Relaxed structures from a DFT study of these cases:
- CF3C2H4SH adsorbed on bare TiN(100)
- the reaction CF3C2H4SH → C3H4F3S* + H* (by S-H scission, with the H going to the surface's N) on bare TiN(100)
- the reaction CF3C2H4SH → C3H4F3S* + H* (by S-H scission, on the surface's metal atoms) on bare TiN(100)
- the reaction CF3C2H4SH → C3H4F3S* + H* (by C-H scission, with the H going to the surface's N) on bare TiN(100)

They can include metastable forms and reference structures, such as a clean host or a free molecule. Learned potentials proposed many of the starting structures, and made any amorphous part.

A slab (C3F3H5N52STi52), relaxed in r2SCAN+rVV10 with the first 52 atoms held:
116
Lattice="10.77 0 0 0 10.77 0 0 0 27.5" pbc="T T F"
N 0 0 6
Ti 2.071 0.414 6
N 4.142 0.828 6
Ti 6.213 1.243 6
N 8.285 1.657 6
Ti 10.356 2.071 6
N 1.657 2.485 6
Ti 3.728 2.9 6
N 5.799 3.314 6
Ti 7.87 3.728 6
N 9.941 4.142 6
Ti 1.243 4.557 6
N 3.314 4.971 6
Ti 5.385 5.385 6
N 7.456 5.799 6
Ti 9.527 6.213 6
N 0.828 6.628 6
Ti 2.9 7.042 6
N 4.971 7.456 6
Ti 7.042 7.87 6
N 9.113 8.285 6
Ti 0.414 8.699 6
N 2.485 9.113 6
Ti 4.557 9.527 6
N 6.628 9.941 6
Ti 8.699 10.356 6
Ti 0 0 8.112
N 2.071 0.414 8.112
Ti 4.142 0.828 8.112
N 6.213 1.243 8.112
Ti 8.285 1.657 8.112
N 10.356 2.071 8.112
Ti 1.657 2.485 8.112
N 3.728 2.9 8.112
Ti 5.799 3.314 8.112
N 7.87 3.728 8.112
Ti 9.941 4.142 8.112
N 1.243 4.557 8.112
Ti 3.314 4.971 8.112
N 5.385 5.385 8.112
Ti 7.456 5.799 8.112
N 9.527 6.213 8.112
Ti 0.828 6.628 8.112
N 2.9 7.042 8.112
Ti 4.971 7.456 8.112
N 7.042 7.87 8.112
Ti 9.113 8.285 8.112
N 0.414 8.699 8.112
Ti 2.485 9.113 8.112
N 4.557 9.527 8.112
Ti 6.628 9.941 8.112
N 8.699 10.356 8.112
N -0.001 -0.001 10.241
Ti 2.07 0.414 10.225
N 4.143 0.829 10.241
Ti 6.218 1.246 10.229
N 8.283 1.661 10.24
Ti 10.351 2.073 10.229
N 1.655 2.486 10.24
Ti 3.726 2.9 10.223
N 5.8 3.315 10.238
Ti 7.871 3.743 10.244
N 9.941 4.142 10.24
Ti 1.236 4.556 10.227
N 3.316 4.971 10.244
Ti 5.403 5.389 10.237
N 7.457 5.799 10.235
Ti 9.513 6.206 10.238
N 0.825 6.626 10.242
Ti 2.902 7.041 10.223
N 4.972 7.456 10.241
Ti 7.046 7.855 10.242
N 9.113 8.284 10.245
Ti 0.414 8.696 10.225
N 2.486 9.113 10.24
Ti 4.559 9.529 10.226
N 6.629 9.939 10.244
Ti 8.697 10.359 10.226
Ti 4.142 0.825 12.236
Ti 8.287 1.66 12.247
Ti 1.66 2.484 12.234
Ti 5.789 3.309 12.226
Ti 9.946 4.137 12.248
Ti 3.31 4.972 12.236
Ti 0.83 6.628 12.235
Ti 4.963 7.461 12.234
Ti 9.119 8.289 12.239
Ti 2.483 9.114 12.235
Ti 6.628 9.944 12.239
Ti 0.001 10.768 12.234
Ti 7.466 5.8 12.301
N 2.072 0.414 12.393
N 6.21 1.243 12.399
N 10.361 2.067 12.376
N 3.727 2.899 12.394
N 7.867 3.719 12.379
N 1.246 4.555 12.394
N 5.373 5.382 12.391
N 9.541 6.218 12.379
N 2.899 7.043 12.393
N 7.037 7.884 12.399
N 0.416 8.7 12.393
N 4.554 9.529 12.394
N 8.701 10.356 12.394
F 8.505 2.025 14.889
H 6.543 3.736 14.907
F 9.708 3.858 14.878
S 7.516 5.951 14.964
H 6.348 6.609 15.088
C 9.044 2.985 15.678
C 6.918 4.381 15.706
F 9.968 2.386 16.442
H 6.089 4.631 16.365
C 7.993 3.666 16.512
H 7.534 2.879 17.114
H 8.506 4.355 17.186
